Relaxed surfaces of SrCa2O3 (I4/mmm)

Miller indices refer to the conventional cell with roughly a = 3.5 Å, c = 14.6 Å. A slab's termination, or an adsorbate's site, needn't be the most stable one. Unless it was free, the lattice is the bulk crystal's, which may come from another functional.

A (001) slab (4 Ca, 6 O and 2 Sr atoms), relaxed in r2SCAN with the first 4 atoms held:
12
Lattice="3.4936 0 0 0 3.4936 0 0 0 27.6441" pbc="T T F"
O 1.747 1.747 12.536
Ca 0 0 12.57
O 0 0 15.074
Sr 1.747 1.747 15.074
Sr 0 0 7.722
O 1.747 1.747 7.832
O 0 0 10.213
Ca 1.747 1.747 10.201
Ca 0 0 17.581
O 1.747 1.747 17.617
O 0 0 19.88
Ca 1.747 1.747 19.908

A (110) slab (10 Ca, 15 O and 5 Sr atoms), relaxed in r2SCAN:
30
Lattice="4.9407 0 0 -2.4703 7.3739 0 0 0 25.2814" pbc="T T F"
Sr 0 0 7.568
O 2.47 0 7.665
O 0 2.544 7.861
Ca 2.47 2.511 7.852
O 2.47 4.83 7.861
Ca 0 4.862 7.852
O 0 0 10.104
Sr 2.47 0 10.144
Ca 0 2.479 10.2
O 2.47 2.527 10.2
O 0 4.847 10.2
Ca 2.47 4.895 10.2
Sr 0 0 12.641
O 2.47 0 12.641
O 0 2.525 12.641
Ca 2.47 2.502 12.641
O 2.47 4.849 12.641
Ca 0 4.872 12.641
Sr 2.47 0 15.137
Ca 0 2.479 15.081
O 2.47 2.527 15.081
O 0 4.847 15.081
Ca 2.47 4.895 15.081
O 0 0 15.177
O 0 2.544 17.42
Ca 2.47 2.511 17.429
O 2.47 4.83 17.42
Ca 0 4.862 17.429
O 2.47 0 17.616
Sr 0 0 17.713
